Relaxed structures from a DFT study of SiF adsorbed on Si-terminated NbSi2(10-12)

They can include metastable forms and reference structures, such as a clean host or a free molecule. Learned potentials proposed many of the starting structures, and made any amorphous part.

A slab (FNb27Si61), relaxed in rev-vdW-DF2 with the first 45 atoms held:
89
Lattice="14.3393 0 0 -4.658 10.7008 0 0 0 22.5" pbc="T T F"
Si 10.837 1.617 6
Si 6.56 2.243 6.037
Si -0.275 5.184 6
Si 9.787 5.81 6.037
Si 2.952 8.751 6
Si -1.325 9.377 6.037
Si 13.782 0.504 6.487
Si 2.67 4.071 6.487
Si 5.897 7.638 6.487
Nb 8.364 0.541 6.881
Si 4.105 1.081 6.863
Nb 11.592 4.108 6.881
Si 7.332 4.648 6.863
Nb 0.479 7.674 6.881
Si 10.559 8.215 6.863
Nb 0.284 2.986 7.313
Nb 3.511 6.553 7.313
Nb 6.738 10.12 7.313
Nb 1.702 0.082 7.744
Nb 4.929 3.648 7.744
Nb 8.156 7.215 7.744
Si 9.119 3.031 7.763
Si -1.993 6.598 7.763
Si 1.234 10.165 7.763
Si 12.238 1.901 8.138
Si 1.126 5.468 8.138
Si 4.353 9.035 8.138
Si 6.803 2.023 8.588
Si 2.526 2.649 8.626
Si 10.03 5.59 8.588
Si 5.753 6.216 8.626
Si -1.082 9.157 8.588
Si 8.981 9.783 8.626
Si 9.748 0.911 9.076
Si -1.364 4.478 9.076
Si 1.863 8.045 9.076
Nb 4.331 0.947 9.47
Si 0.071 1.487 9.451
Nb 7.558 4.514 9.47
Si 3.298 5.054 9.451
Nb 10.785 8.081 9.47
Si 6.525 8.621 9.451
Nb 10.589 3.393 9.901
Nb -0.523 6.96 9.901
Nb 2.704 10.526 9.901
Nb 11.996 0.49 10.303
Si 5.107 3.438 10.315
Nb 0.903 4.054 10.342
Si 8.309 6.992 10.318
Nb 4.121 7.623 10.309
Si -2.807 10.562 10.323
Si 8.225 2.302 10.712
Si 11.449 5.872 10.711
Si 0.353 9.428 10.702
Si 2.79 2.448 11.177
Si 12.835 3.075 11.184
Si 1.71 6.635 11.185
Si 9.185 9.569 11.232
Si 4.949 10.195 11.174
Si 5.958 5.998 11.257
Si 5.714 1.298 11.711
Si 8.937 4.899 11.705
Si -2.182 8.466 11.709
Nb 3.539 4.975 12.033
Nb 6.76 8.514 12.042
Nb 0.332 1.385 12.06
Si 10.47 1.901 12.209
Si -0.689 5.487 12.226
Si 2.581 9.042 12.214
Nb 3.333 0.219 12.412
Nb 6.598 3.764 12.412
Nb 9.798 7.34 12.4
Si 12.299 0.217 12.938
Nb 7.959 0.887 12.868
Nb 11.19 4.452 12.864
Si 4.369 7.386 12.946
Nb 0.074 8.033 12.865
Si 1.166 3.946 12.965
Si 4.266 2.698 13.202
Si 7.415 6.192 13.218
Si -3.735 9.72 13.23
Si 12.786 2.587 13.583
Si 8.922 3.289 13.591
Si 1.787 6.296 13.613
Si -2.204 6.872 13.614
Si 4.933 9.753 13.575
Si 1.035 10.411 13.607
Si 2.126 1.975 13.991
F 1.803 1.856 15.573

A slab (FNb27Si61), relaxed in rev-vdW-DF2 with the first 45 atoms held:
89
Lattice="14.3393 0 0 -4.658 10.7008 0 0 0 22.5" pbc="T T F"
Si 10.837 1.617 6
Si 6.56 2.243 6.037
Si -0.275 5.184 6
Si 9.787 5.81 6.037
Si 2.952 8.751 6
Si -1.325 9.377 6.037
Si 13.782 0.504 6.487
Si 2.67 4.071 6.487
Si 5.897 7.638 6.487
Nb 8.364 0.541 6.881
Si 4.105 1.081 6.863
Nb 11.592 4.108 6.881
Si 7.332 4.648 6.863
Nb 0.479 7.674 6.881
Si 10.559 8.215 6.863
Nb 0.284 2.986 7.313
Nb 3.511 6.553 7.313
Nb 6.738 10.12 7.313
Nb 1.702 0.082 7.744
Nb 4.929 3.648 7.744
Nb 8.156 7.215 7.744
Si 9.119 3.031 7.763
Si -1.993 6.598 7.763
Si 1.234 10.165 7.763
Si 12.238 1.901 8.138
Si 1.126 5.468 8.138
Si 4.353 9.035 8.138
Si 6.803 2.023 8.588
Si 2.526 2.649 8.626
Si 10.03 5.59 8.588
Si 5.753 6.216 8.626
Si -1.082 9.157 8.588
Si 8.981 9.783 8.626
Si 9.748 0.911 9.076
Si -1.364 4.478 9.076
Si 1.863 8.045 9.076
Nb 4.331 0.947 9.47
Si 0.071 1.487 9.451
Nb 7.558 4.514 9.47
Si 3.298 5.054 9.451
Nb 10.785 8.081 9.47
Si 6.525 8.621 9.451
Nb 10.589 3.393 9.901
Nb -0.523 6.96 9.901
Nb 2.704 10.526 9.901
Nb 12.006 0.494 10.311
Si 5.084 3.432 10.325
Nb 0.891 4.067 10.309
Si 8.316 6.99 10.32
Nb 4.121 7.62 10.302
Si -2.805 10.556 10.325
Si 8.219 2.306 10.715
Si 11.445 5.873 10.711
Si 0.333 9.425 10.707
Si 4.963 10.172 11.149
Si 2.711 2.421 11.217
Si 12.836 3.067 11.175
Si 1.718 6.633 11.18
Si 5.951 6.001 11.261
Si 9.178 9.562 11.252
Si 5.715 1.315 11.635
Si 8.931 4.885 11.714
Si -2.176 8.467 11.713
Nb 0.307 1.384 12.038
Nb 3.529 4.954 12.024
Nb 6.767 8.506 12.046
Si 10.461 1.89 12.195
Si -0.659 5.468 12.213
Si 2.611 9.032 12.221
Nb 3.359 0.224 12.413
Nb 6.58 3.749 12.441
Nb 9.816 7.334 12.405
Si 12.266 0.248 12.945
Nb 7.971 0.895 12.863
Nb 11.196 4.453 12.864
Nb 0.078 8.012 12.868
Si 1.128 3.802 12.951
Si 4.395 7.35 12.952
Si 4.196 2.723 13.207
Si 7.439 6.195 13.213
Si -3.697 9.776 13.208
Si 12.825 2.618 13.578
Si 8.968 3.298 13.632
Si 1.687 6.161 13.581
Si -2.188 6.862 13.609
Si 4.978 9.777 13.556
Si 0.996 10.375 13.561
Si 6.099 1.945 14.444
F 6.17 2.159 16.045
